Relaxed structures from a DFT study of the etch step *In + *PH2 + HF(g) → *In-F + PH3(g) (HF turning PH2 into PH3; once the site has reacted with 1 HF) on InP(100)-(2×2), ending in P dimers with one H each

They can include metastable forms and reference structures, such as a clean host or a free molecule. Learned potentials proposed many of the starting structures, and made any amorphous part.

A slab (FH9In32P40), relaxed in r2SCAN+rVV10 with the first 36 atoms held:
82
Lattice="11.7716 0 0 0 11.7716 0 0 0 27.5" pbc="T T F"
H 9.888 3.954 6
H 4.827 4.875 6
H 4.002 9.84 6
H 10.712 10.761 6
P 0.841 0.858 6.992
P 7.988 2.084 6.992
P 6.727 6.744 6.992
P 2.102 7.97 6.992
P 9.548 3.659 7.342
P 5.167 5.169 7.342
P 3.662 9.545 7.342
P 11.052 11.055 7.342
In 8.865 0.208 8.516
In 11.735 2.735 8.516
In 6.096 2.969 8.502
In 8.619 5.86 8.502
In 2.979 6.093 8.516
In 5.849 8.621 8.516
In 0.21 8.854 8.502
In 2.733 11.746 8.502
P 4.414 1.471 9.81
P 10.3 7.357 9.81
P 1.471 4.414 9.851
P 7.357 10.3 9.851
P 7.357 4.414 10.139
P 1.471 10.3 10.139
P 10.3 1.471 10.177
P 4.414 7.357 10.177
In 0 0 11.48
In 5.886 0 11.48
In 2.943 2.943 11.48
In 8.829 2.943 11.48
In 0 5.886 11.48
In 5.886 5.886 11.48
In 2.943 8.829 11.48
In 8.829 8.829 11.48
P 7.326 1.505 12.95
P 4.415 4.378 12.94
P 4.366 10.364 12.938
P 1.551 1.408 12.952
P 10.24 4.495 12.956
P 7.427 7.309 12.954
P 1.4 7.396 12.972
P 10.362 10.231 12.956
In 0.021 2.967 14.223
In 5.897 8.853 14.25
In 2.874 5.839 14.328
In 8.874 11.769 14.291
In 5.848 2.944 14.48
In 8.862 5.93 14.609
In 11.737 8.802 14.604
In 2.973 11.753 14.583
P 4.378 7.384 15.611
P 10.361 1.515 15.675
P 7.387 10.297 15.66
P 1.448 4.319 15.761
P 7.236 4.473 16.022
P 4.516 1.436 16.078
P 1.461 10.297 16.118
P 10.323 7.345 16.219
In 8.769 2.789 17.164
In 2.853 2.905 17.34
In 5.772 6.174 17.337
In 2.969 8.576 17.347
In 0.003 0.272 17.392
In 8.599 8.902 17.38
In 6.186 11.719 17.369
In 0.135 5.63 17.488
F 10.052 4.417 17.76
P 3.632 5.165 18.533
P 5.155 9.569 18.518
P 9.576 11.13 18.527
P 8.053 0.967 18.846
P 2.06 6.71 18.88
P 6.711 8.003 18.881
P 1.524 1.529 19.014
P 0.411 3.384 19.476
H 4.002 4.862 19.866
H 4.826 9.895 19.856
H 9.89 10.845 19.878
H 10.974 2.913 20.051
H 1.042 3.71 20.703

A slab (FH9In32P40), relaxed in r2SCAN+rVV10 with the first 36 atoms held:
82
Lattice="11.7716 0 0 0 11.7716 0 0 0 30" pbc="T T F"
H 9.888 3.954 6
H 4.827 4.875 6
H 4.002 9.84 6
H 10.712 10.761 6
P 0.841 0.858 6.992
P 7.988 2.084 6.992
P 6.727 6.744 6.992
P 2.102 7.97 6.992
P 9.548 3.659 7.342
P 5.167 5.169 7.342
P 3.662 9.545 7.342
P 11.052 11.055 7.342
In 8.865 0.208 8.516
In 11.735 2.735 8.516
In 6.096 2.969 8.502
In 8.619 5.86 8.502
In 2.979 6.093 8.516
In 5.849 8.621 8.516
In 0.21 8.854 8.502
In 2.733 11.746 8.502
P 4.414 1.471 9.81
P 10.3 7.357 9.81
P 1.471 4.414 9.851
P 7.357 10.3 9.851
P 7.357 4.414 10.139
P 1.471 10.3 10.139
P 10.3 1.471 10.177
P 4.414 7.357 10.177
In 0 0 11.48
In 5.886 0 11.48
In 2.943 2.943 11.48
In 8.829 2.943 11.48
In 0 5.886 11.48
In 5.886 5.886 11.48
In 2.943 8.829 11.48
In 8.829 8.829 11.48
P 7.324 1.507 12.949
P 4.415 4.379 12.94
P 4.365 10.366 12.937
P 1.549 1.409 12.952
P 10.24 4.495 12.956
P 7.426 7.309 12.954
P 1.399 7.397 12.972
P 10.36 10.232 12.956
In 0.02 2.969 14.225
In 5.894 8.852 14.248
In 2.874 5.84 14.327
In 8.869 11.77 14.29
In 5.846 2.944 14.482
In 8.862 5.931 14.609
In 11.736 8.804 14.604
In 2.97 11.755 14.581
P 4.379 7.383 15.612
P 10.36 1.514 15.674
P 7.384 10.296 15.66
P 1.447 4.321 15.762
P 7.236 4.472 16.023
P 4.513 1.436 16.078
P 1.461 10.298 16.118
P 10.322 7.347 16.22
In 8.768 2.787 17.164
In 2.851 2.907 17.339
In 5.773 6.173 17.339
In 2.968 8.575 17.346
In 0 0.272 17.391
In 8.598 8.903 17.38
In 6.185 11.719 17.368
In 0.132 5.629 17.491
F 10.055 4.416 17.759
P 3.631 5.166 18.536
P 5.151 9.57 18.519
P 9.575 11.128 18.527
P 8.051 0.966 18.847
P 2.06 6.712 18.88
P 6.709 8.005 18.882
P 1.519 1.532 19.013
P 0.411 3.387 19.478
H 3.999 4.86 19.869
H 4.819 9.892 19.858
H 9.887 10.84 19.878
H 10.973 2.921 20.053
H 1.044 3.713 20.704

A slab (F2H10In32P40), relaxed in r2SCAN+rVV10 with the first 36 atoms held:
84
Lattice="11.7716 0 0 0 11.7716 0 0 0 30" pbc="T T F"
H 9.888 3.954 6
H 4.827 4.875 6
H 4.002 9.84 6
H 10.712 10.761 6
P 0.841 0.858 6.992
P 7.988 2.084 6.992
P 6.727 6.744 6.992
P 2.102 7.97 6.992
P 9.548 3.659 7.342
P 5.167 5.169 7.342
P 3.662 9.545 7.342
P 11.052 11.055 7.342
In 8.865 0.208 8.516
In 11.735 2.735 8.516
In 6.096 2.969 8.502
In 8.619 5.86 8.502
In 2.979 6.093 8.516
In 5.849 8.621 8.516
In 0.21 8.854 8.502
In 2.733 11.746 8.502
P 4.414 1.471 9.81
P 10.3 7.357 9.81
P 1.471 4.414 9.851
P 7.357 10.3 9.851
P 7.357 4.414 10.139
P 1.471 10.3 10.139
P 10.3 1.471 10.177
P 4.414 7.357 10.177
In 0 0 11.48
In 5.886 0 11.48
In 2.943 2.943 11.48
In 8.829 2.943 11.48
In 0 5.886 11.48
In 5.886 5.886 11.48
In 2.943 8.829 11.48
In 8.829 8.829 11.48
P 4.412 4.383 12.932
P 4.369 10.362 12.942
P 1.547 1.412 12.952
P 7.325 1.505 12.952
P 10.238 4.498 12.956
P 7.429 7.308 12.956
P 1.399 7.399 12.976
P 10.364 10.225 12.952
In 0.018 2.974 14.222
In 2.888 5.853 14.327
In 5.899 8.85 14.259
In 8.866 11.751 14.284
In 5.838 2.951 14.471
In 8.86 5.926 14.613
In 11.73 8.801 14.611
In 2.968 11.754 14.58
P 4.403 7.369 15.629
P 10.362 1.501 15.657
P 7.402 10.278 15.673
P 1.462 4.324 15.75
P 7.222 4.474 16.02
P 4.512 1.442 16.069
P 1.454 10.303 16.119
P 10.318 7.342 16.236
In 8.706 2.717 17.106
In 2.865 2.919 17.339
In 2.984 8.593 17.332
In 11.765 0.278 17.398
In 5.808 6.19 17.393
In 8.584 8.88 17.431
In 6.176 11.716 17.352
In 0.208 5.681 17.474
F 10.016 4.381 17.728
P 3.655 5.171 18.544
P 5.122 9.615 18.511
P 9.573 11.124 18.533
H 9.159 5.251 18.571
P 8.039 0.955 18.843
P 2.102 6.737 18.89
P 6.667 8.054 18.929
P 1.495 1.578 19.011
F 8.596 5.808 19.113
P 0.4 3.451 19.436
H 4.767 9.966 19.836
H 4 4.852 19.88
H 9.89 10.863 19.887
H 10.963 3.014 20.034
H 1.052 3.81 20.642

A slab (F2H10In32P40), relaxed in r2SCAN+rVV10 with the first 36 atoms held:
84
Lattice="11.7716 0 0 0 11.7716 0 0 0 30" pbc="T T F"
H 9.888 3.954 6
H 4.827 4.875 6
H 4.002 9.84 6
H 10.712 10.761 6
P 0.841 0.858 6.992
P 7.988 2.084 6.992
P 6.727 6.744 6.992
P 2.102 7.97 6.992
P 9.548 3.659 7.342
P 5.167 5.169 7.342
P 3.662 9.545 7.342
P 11.052 11.055 7.342
In 8.865 0.208 8.516
In 11.735 2.735 8.516
In 6.096 2.969 8.502
In 8.619 5.86 8.502
In 2.979 6.093 8.516
In 5.849 8.621 8.516
In 0.21 8.854 8.502
In 2.733 11.746 8.502
P 4.414 1.471 9.81
P 10.3 7.357 9.81
P 1.471 4.414 9.851
P 7.357 10.3 9.851
P 7.357 4.414 10.139
P 1.471 10.3 10.139
P 10.3 1.471 10.177
P 4.414 7.357 10.177
In 0 0 11.48
In 5.886 0 11.48
In 2.943 2.943 11.48
In 8.829 2.943 11.48
In 0 5.886 11.48
In 5.886 5.886 11.48
In 2.943 8.829 11.48
In 8.829 8.829 11.48
P 1.555 1.403 12.949
P 4.449 4.354 12.947
P 4.368 10.362 12.94
P 7.327 1.508 12.961
P 10.239 4.489 12.955
P 7.407 7.326 12.955
P 1.412 7.381 12.958
P 10.337 10.255 12.953
In 0.014 2.948 14.217
In 8.854 0.005 14.331
In 2.906 5.83 14.302
In 5.898 8.872 14.283
In 5.867 2.927 14.535
In 11.741 8.814 14.537
In 8.827 5.918 14.576
In 2.993 11.766 14.587
P 4.399 7.354 15.621
P 10.404 1.483 15.703
P 1.431 4.345 15.72
P 7.311 10.374 15.71
P 4.465 1.473 16.119
P 7.301 4.45 16.082
P 10.245 7.424 16.137
P 1.488 10.234 16.066
In 8.899 2.805 17.24
In 0.118 5.822 17.283
In 0.008 0.126 17.377
In 2.767 2.96 17.374
In 5.779 6.142 17.358
In 2.976 8.54 17.353
In 8.534 8.944 17.384
In 6.11 0.011 17.499
F 10.382 4.319 17.848
P 3.599 5.158 18.542
P 5.139 9.54 18.551
P 9.567 11.113 18.554
P 8.085 0.98 18.889
P 1.599 1.338 18.929
P 1.987 6.67 18.863
P 6.699 7.978 18.899
H 3.569 0.914 19.525
F 4.532 0.854 19.612
H 10.876 2.379 19.707
H 3.916 4.843 19.884
H 4.79 9.831 19.89
H 9.9 10.81 19.896
P 0.401 2.711 20.186
H 0.282 1.833 21.297

A slab (F2H10In32P40), relaxed in r2SCAN+rVV10 with the first 36 atoms held:
84
Lattice="11.7716 0 0 0 11.7716 0 0 0 30" pbc="T T F"
H 9.888 3.954 6
H 4.827 4.875 6
H 4.002 9.84 6
H 10.712 10.761 6
P 0.841 0.858 6.992
P 7.988 2.084 6.992
P 6.727 6.744 6.992
P 2.102 7.97 6.992
P 9.548 3.659 7.342
P 5.167 5.169 7.342
P 3.662 9.545 7.342
P 11.052 11.055 7.342
In 8.865 0.208 8.516
In 11.735 2.735 8.516
In 6.096 2.969 8.502
In 8.619 5.86 8.502
In 2.979 6.093 8.516
In 5.849 8.621 8.516
In 0.21 8.854 8.502
In 2.733 11.746 8.502
P 4.414 1.471 9.81
P 10.3 7.357 9.81
P 1.471 4.414 9.851
P 7.357 10.3 9.851
P 7.357 4.414 10.139
P 1.471 10.3 10.139
P 10.3 1.471 10.177
P 4.414 7.357 10.177
In 0 0 11.48
In 5.886 0 11.48
In 2.943 2.943 11.48
In 8.829 2.943 11.48
In 0 5.886 11.48
In 5.886 5.886 11.48
In 2.943 8.829 11.48
In 8.829 8.829 11.48
P 4.465 4.344 12.941
P 7.414 7.312 12.95
P 10.334 10.266 12.946
P 4.361 10.369 12.94
P 1.544 1.411 12.954
P 7.317 1.513 12.967
P 10.245 4.484 12.957
P 1.412 7.384 12.962
In 0.001 2.944 14.247
In 8.866 0.026 14.329
In 2.927 5.825 14.28
In 5.885 8.852 14.253
In 11.742 8.842 14.531
In 5.87 2.933 14.56
In 8.829 5.901 14.579
In 2.977 11.77 14.588
P 4.387 7.362 15.617
P 10.347 1.525 15.735
P 1.494 4.317 15.701
P 7.354 10.31 15.659
P 4.454 1.464 16.138
P 7.3 4.455 16.112
P 10.253 7.429 16.106
P 1.463 10.271 16.084
In 0.179 5.858 17.183
In 2.96 8.563 17.336
In 11.761 0.199 17.388
In 8.873 2.843 17.363
In 2.752 2.931 17.428
In 5.772 6.153 17.353
In 8.547 8.913 17.389
In 6.154 11.726 17.375
F 10.52 4.299 17.646
P 3.596 5.164 18.544
P 5.121 9.557 18.519
P 9.562 11.073 18.533
P 1.981 6.679 18.839
P 8.037 0.891 18.869
P 6.678 7.993 18.898
P 1.547 1.367 19.028
F 9.019 3.847 19.728
H 9.912 3.507 19.87
H 3.927 4.897 19.894
H 4.777 9.879 19.853
H 9.879 10.754 19.875
P 0.155 2.764 20.047
H 0.935 3.952 20.054
H 0.47 2.419 21.386

A slab (F2H10In32P40), relaxed in r2SCAN+rVV10 with the first 36 atoms held:
84
Lattice="11.7716 0 0 0 11.7716 0 0 0 30" pbc="T T F"
H 9.888 3.954 6
H 4.827 4.875 6
H 4.002 9.84 6
H 10.712 10.761 6
P 0.841 0.858 6.992
P 7.988 2.084 6.992
P 6.727 6.744 6.992
P 2.102 7.97 6.992
P 9.548 3.659 7.342
P 5.167 5.169 7.342
P 3.662 9.545 7.342
P 11.052 11.055 7.342
In 8.865 0.208 8.516
In 11.735 2.735 8.516
In 6.096 2.969 8.502
In 8.619 5.86 8.502
In 2.979 6.093 8.516
In 5.849 8.621 8.516
In 0.21 8.854 8.502
In 2.733 11.746 8.502
P 4.414 1.471 9.81
P 10.3 7.357 9.81
P 1.471 4.414 9.851
P 7.357 10.3 9.851
P 7.357 4.414 10.139
P 1.471 10.3 10.139
P 10.3 1.471 10.177
P 4.414 7.357 10.177
In 0 0 11.48
In 5.886 0 11.48
In 2.943 2.943 11.48
In 8.829 2.943 11.48
In 0 5.886 11.48
In 5.886 5.886 11.48
In 2.943 8.829 11.48
In 8.829 8.829 11.48
P 4.431 4.365 12.947
P 7.419 7.317 12.949
P 10.355 10.232 12.94
P 4.362 10.37 12.939
P 1.549 1.416 12.954
P 7.314 1.514 12.96
P 10.247 4.486 12.957
P 1.415 7.38 12.968
In 0.027 2.97 14.248
In 2.886 5.818 14.334
In 5.89 8.857 14.251
In 8.86 11.759 14.276
In 5.843 2.94 14.53
In 2.979 0.001 14.588
In 8.847 5.917 14.579
In 11.751 8.813 14.56
P 4.404 7.359 15.609
P 10.393 1.45 15.653
P 7.353 10.327 15.662
P 1.415 4.362 15.787
P 4.448 1.483 16.132
P 7.289 4.461 16.055
P 1.48 10.263 16.087
P 10.259 7.416 16.162
In 8.857 2.764 17.151
In 5.799 6.165 17.347
In 2.995 8.565 17.332
In 0.009 0.191 17.385
In 2.745 2.951 17.43
In 0.1 5.843 17.404
In 8.559 8.94 17.39
In 6.155 11.758 17.372
F 10.403 4.181 17.648
P 3.652 5.166 18.532
P 5.147 9.585 18.515
P 9.562 11.129 18.54
P 8.056 0.981 18.837
P 2.077 6.706 18.863
P 6.7 8.017 18.895
P 1.565 1.359 19.024
F 10.923 5.638 19.73
H 4.792 9.897 19.849
H 11.234 4.729 19.873
H 4.006 4.887 19.874
H 9.864 10.829 19.89
H 10.745 1.947 20.06
P 0.159 2.73 20.055
H 0.51 2.415 21.392

A slab (F2H7In32P39), relaxed in r2SCAN+rVV10 with the first 36 atoms held:
80
Lattice="11.7716 0 0 0 11.7716 0 0 0 30" pbc="T T F"
H 9.888 3.954 6
H 4.827 4.875 6
H 4.002 9.84 6
H 10.712 10.761 6
P 0.841 0.858 6.992
P 7.988 2.084 6.992
P 6.727 6.744 6.992
P 2.102 7.97 6.992
P 9.548 3.659 7.342
P 5.167 5.169 7.342
P 3.662 9.545 7.342
P 11.052 11.055 7.342
In 8.865 0.208 8.516
In 11.735 2.735 8.516
In 6.096 2.969 8.502
In 8.619 5.86 8.502
In 2.979 6.093 8.516
In 5.849 8.621 8.516
In 0.21 8.854 8.502
In 2.733 11.746 8.502
P 4.414 1.471 9.81
P 10.3 7.357 9.81
P 1.471 4.414 9.851
P 7.357 10.3 9.851
P 7.357 4.414 10.139
P 1.471 10.3 10.139
P 10.3 1.471 10.177
P 4.414 7.357 10.177
In 0 0 11.48
In 5.886 0 11.48
In 2.943 2.943 11.48
In 8.829 2.943 11.48
In 0 5.886 11.48
In 5.886 5.886 11.48
In 2.943 8.829 11.48
In 8.829 8.829 11.48
P 7.332 1.484 12.934
P 4.416 4.372 12.922
P 10.271 4.474 12.926
P 7.403 7.342 12.924
P 4.38 10.34 12.945
P 1.544 1.404 12.957
P 1.426 7.38 12.969
P 10.333 10.274 12.962
In 11.746 2.909 14.269
In 5.858 8.806 14.323
In 8.889 0.06 14.377
In 2.936 5.856 14.36
In 5.854 2.924 14.457
In 8.867 5.94 14.5
In 11.747 8.83 14.548
In 2.986 11.743 14.583
P 1.43 4.329 15.718
P 4.528 7.213 15.735
P 7.358 10.317 15.658
P 10.218 1.672 15.808
P 7.289 4.483 15.85
P 4.48 1.454 16.085
P 10.257 7.417 16.123
P 1.507 10.244 16.098
In 11.694 0.284 17.315
In 0.117 5.806 17.286
In 3.027 8.487 17.319
In 2.758 2.954 17.388
In 8.552 8.931 17.399
In 6.162 11.736 17.385
In 8.622 3.106 17.54
In 6.028 5.924 17.611
F 10.357 4.384 17.936
P 5.154 9.537 18.52
P 9.543 11.145 18.536
P 3.642 5.112 18.582
P 1.916 0.963 18.657
F 7.331 4.445 18.774
P 8.011 0.95 18.898
P 2.026 6.633 18.851
P 6.735 8.02 18.954
H 4.781 9.869 19.845
H 3.833 4.729 19.93
H 9.905 10.85 19.872

A slab (F2H7In32P39, net moment 2 μB), relaxed in r2SCAN+rVV10 with the first 36 atoms held:
80
Lattice="11.7716 0 0 0 11.7716 0 0 0 30" pbc="T T F"
H 9.888 3.954 6
H 4.827 4.875 6
H 4.002 9.84 6
H 10.712 10.761 6
P 0.841 0.858 6.992
P 7.988 2.084 6.992
P 6.727 6.744 6.992
P 2.102 7.97 6.992
P 9.548 3.659 7.342
P 5.167 5.169 7.342
P 3.662 9.545 7.342
P 11.052 11.055 7.342
In 8.865 0.208 8.516
In 11.735 2.735 8.516
In 6.096 2.969 8.502
In 8.619 5.86 8.502
In 2.979 6.093 8.516
In 5.849 8.621 8.516
In 0.21 8.854 8.502
In 2.733 11.746 8.502
P 4.414 1.471 9.81
P 10.3 7.357 9.81
P 1.471 4.414 9.851
P 7.357 10.3 9.851
P 7.357 4.414 10.139
P 1.471 10.3 10.139
P 10.3 1.471 10.177
P 4.414 7.357 10.177
In 0 0 11.48
In 5.886 0 11.48
In 2.943 2.943 11.48
In 8.829 2.943 11.48
In 0 5.886 11.48
In 5.886 5.886 11.48
In 2.943 8.829 11.48
In 8.829 8.829 11.48
P 7.331 1.487 12.934
P 4.418 4.369 12.922
P 10.274 4.47 12.927
P 7.404 7.342 12.922
P 4.371 10.35 12.944
P 1.539 1.409 12.957
P 1.424 7.379 12.966
P 10.334 10.275 12.96
In 11.742 2.909 14.284
In 5.854 8.812 14.308
In 8.893 0.064 14.374
In 2.934 5.852 14.357
In 5.842 2.911 14.462
In 8.869 5.94 14.496
In 11.755 8.836 14.544
In 2.975 11.749 14.59
P 7.361 10.313 15.645
P 1.45 4.316 15.727
P 4.531 7.217 15.722
P 10.244 1.639 15.83
P 7.295 4.473 15.842
P 4.465 1.471 16.099
P 10.265 7.411 16.118
P 1.475 10.253 16.098
In 0.13 5.8 17.285
In 3.017 8.491 17.293
In 0 0.281 17.35
In 2.743 2.906 17.416
In 8.561 8.927 17.381
In 6.171 11.75 17.359
In 8.634 3.106 17.536
In 6.019 5.91 17.588
F 10.36 4.392 17.937
P 5.166 9.537 18.513
P 9.542 11.143 18.533
P 3.641 5.116 18.576
F 7.346 4.43 18.763
P 8.012 0.935 18.902
P 2.042 6.645 18.854
P 6.73 8.019 18.944
P 1.549 1.364 19.028
H 4.795 9.865 19.839
H 3.855 4.761 19.929
H 9.881 10.835 19.873

A slab (F2H7In32P39), relaxed in r2SCAN+rVV10 with the first 36 atoms held:
80
Lattice="11.7716 0 0 0 11.7716 0 0 0 30" pbc="T T F"
H 9.888 3.954 6
H 4.827 4.875 6
H 4.002 9.84 6
H 10.712 10.761 6
P 0.841 0.858 6.992
P 7.988 2.084 6.992
P 6.727 6.744 6.992
P 2.102 7.97 6.992
P 9.548 3.659 7.342
P 5.166 5.169 7.342
P 3.662 9.545 7.342
P 11.052 11.055 7.342
In 8.865 0.208 8.516
In 11.735 2.735 8.516
In 6.096 2.969 8.502
In 8.619 5.86 8.502
In 2.979 6.094 8.516
In 5.849 8.621 8.516
In 0.21 8.854 8.502
In 2.733 11.746 8.502
P 4.414 1.472 9.81
P 10.3 7.357 9.81
P 1.472 4.414 9.851
P 7.357 10.3 9.851
P 7.357 4.414 10.14
P 1.472 10.3 10.14
P 10.3 1.472 10.177
P 4.414 7.357 10.177
In 0 0 11.48
In 5.886 0 11.48
In 2.943 2.943 11.48
In 8.829 2.943 11.48
In 0 5.886 11.48
In 5.886 5.886 11.48
In 2.943 8.829 11.48
In 8.829 8.829 11.48
P 10.262 4.456 12.936
P 7.401 7.314 12.934
P 1.434 7.377 12.914
P 4.447 10.292 12.922
P 10.309 10.304 12.923
P 1.568 1.416 12.966
P 7.265 1.533 13.043
P 4.409 4.371 12.994
In 0.107 3.033 14.268
In 8.867 0.041 14.375
In 2.898 5.893 14.357
In 11.697 8.78 14.414
In 6.003 8.892 14.351
In 8.781 5.843 14.512
In 2.988 11.635 14.483
In 5.743 2.94 14.659
P 10.477 1.55 15.699
P 4.467 7.371 15.654
P 1.206 4.692 15.804
P 7.561 10.228 15.793
P 10.178 7.428 15.908
P 1.489 10.127 15.924
P 7.286 4.425 16.153
P 4.311 1.157 16.305
In 0.326 0.239 17.187
In 9.005 2.858 17.297
In 3.048 8.635 17.333
In 5.893 6.251 17.418
In 6.342 11.684 17.425
In 2.551 3.518 17.484
In 11.609 6.238 17.62
In 8.874 8.817 17.653
P 2.783 1.142 18.014
F 10.383 4.423 17.982
P 9.886 11.182 18.533
P 5.234 9.587 18.575
P 3.598 5.486 18.692
P 8.28 0.944 18.881
F 10.321 7.528 18.865
P 1.972 6.968 18.967
P 6.79 8.042 18.997
H 4.843 9.895 19.899
H 10.229 10.939 19.885
H 3.831 5.04 20.015

A slab (F2H7In32P39), relaxed in r2SCAN+rVV10 with the first 36 atoms held:
80
Lattice="11.7716 0 0 0 11.7716 0 0 0 30" pbc="T T F"
H 9.888 3.954 6
H 4.827 4.875 6
H 4.002 9.84 6
H 10.712 10.761 6
P 0.841 0.858 6.992
P 7.988 2.084 6.992
P 6.727 6.744 6.992
P 2.102 7.97 6.992
P 9.548 3.659 7.342
P 5.167 5.169 7.342
P 3.662 9.545 7.342
P 11.052 11.055 7.342
In 8.865 0.208 8.516
In 11.735 2.735 8.516
In 6.096 2.969 8.502
In 8.619 5.86 8.502
In 2.979 6.093 8.516
In 5.849 8.621 8.516
In 0.21 8.854 8.502
In 2.733 11.746 8.502
P 4.414 1.471 9.81
P 10.3 7.357 9.81
P 1.471 4.414 9.851
P 7.357 10.3 9.851
P 7.357 4.414 10.139
P 1.471 10.3 10.139
P 10.3 1.471 10.177
P 4.414 7.357 10.177
In 0 0 11.48
In 5.886 0 11.48
In 2.943 2.943 11.48
In 8.829 2.943 11.48
In 0 5.886 11.48
In 5.886 5.886 11.48
In 2.943 8.829 11.48
In 8.829 8.829 11.48
P 7.329 1.484 12.945
P 4.417 4.37 12.926
P 10.272 4.471 12.929
P 7.403 7.342 12.926
P 4.383 10.34 12.946
P 1.543 1.407 12.96
P 1.428 7.377 12.962
P 10.329 10.278 12.962
In 11.75 2.913 14.275
In 5.863 8.81 14.323
In 8.9 0.071 14.384
In 2.946 5.87 14.355
In 5.844 2.921 14.466
In 8.861 5.933 14.498
In 11.744 8.82 14.531
In 2.978 11.734 14.579
P 1.432 4.352 15.712
P 4.54 7.217 15.738
P 7.367 10.325 15.658
P 10.242 1.67 15.827
P 7.288 4.473 15.859
P 4.46 1.441 16.11
P 10.254 7.412 16.115
P 1.494 10.224 16.072
In 11.749 0.272 17.306
In 0.129 5.827 17.289
In 3.036 8.501 17.305
In 2.765 3.014 17.394
In 8.566 8.935 17.391
In 6.174 11.739 17.39
In 8.647 3.12 17.544
In 6.045 5.939 17.608
F 10.379 4.394 17.943
P 5.167 9.544 18.523
P 9.576 11.149 18.531
P 1.996 0.976 18.617
P 3.657 5.15 18.595
F 7.374 4.455 18.779
P 8.042 0.947 18.892
P 2.034 6.664 18.856
P 6.752 8.032 18.958
H 4.798 9.88 19.848
H 3.838 4.753 19.941
H 9.944 10.862 19.867

A slab (F2H7In32P39, net moment 2 μB), relaxed in r2SCAN+rVV10 with the first 36 atoms held:
80
Lattice="11.7716 0 0 0 11.7716 0 0 0 30" pbc="T T F"
H 9.888 3.954 6
H 4.827 4.875 6
H 4.002 9.84 6
H 10.712 10.761 6
P 0.841 0.858 6.992
P 7.988 2.084 6.992
P 6.727 6.744 6.992
P 2.102 7.97 6.992
P 9.548 3.659 7.342
P 5.167 5.169 7.342
P 3.662 9.545 7.342
P 11.052 11.055 7.342
In 8.865 0.208 8.516
In 11.735 2.735 8.516
In 6.096 2.969 8.502
In 8.619 5.86 8.502
In 2.979 6.093 8.516
In 5.849 8.621 8.516
In 0.21 8.854 8.502
In 2.733 11.746 8.502
P 4.414 1.471 9.81
P 10.3 7.357 9.81
P 1.471 4.414 9.851
P 7.357 10.3 9.851
P 7.357 4.414 10.139
P 1.471 10.3 10.139
P 10.3 1.471 10.177
P 4.414 7.357 10.177
In 0 0 11.48
In 5.886 0 11.48
In 2.943 2.943 11.48
In 8.829 2.943 11.48
In 0 5.886 11.48
In 5.886 5.886 11.48
In 2.943 8.829 11.48
In 8.829 8.829 11.48
P 7.328 1.488 12.934
P 4.419 4.368 12.922
P 10.274 4.47 12.927
P 7.405 7.342 12.922
P 4.37 10.351 12.944
P 1.539 1.409 12.957
P 1.423 7.381 12.966
P 10.334 10.274 12.96
In 11.743 2.911 14.285
In 5.853 8.811 14.305
In 8.891 0.065 14.371
In 2.934 5.854 14.354
In 5.839 2.91 14.466
In 8.869 5.939 14.496
In 11.756 8.838 14.546
In 2.975 11.749 14.591
P 7.362 10.311 15.643
P 1.453 4.318 15.724
P 4.533 7.216 15.719
P 10.242 1.638 15.826
P 7.299 4.468 15.843
P 4.464 1.468 16.106
P 10.268 7.409 16.117
P 1.479 10.254 16.102
In 11.769 0.28 17.346
In 0.135 5.799 17.286
In 3.021 8.487 17.289
In 2.741 2.907 17.415
In 8.562 8.925 17.379
In 6.176 11.747 17.357
In 8.643 3.101 17.538
In 6.024 5.908 17.586
F 10.364 4.391 17.936
P 5.171 9.532 18.513
P 9.545 11.138 18.528
P 3.647 5.116 18.573
F 7.356 4.425 18.763
P 8.018 0.931 18.901
P 2.047 6.645 18.853
P 6.735 8.015 18.944
P 1.448 1.463 19.04
H 4.8 9.858 19.84
H 3.862 4.761 19.926
H 9.89 10.83 19.867
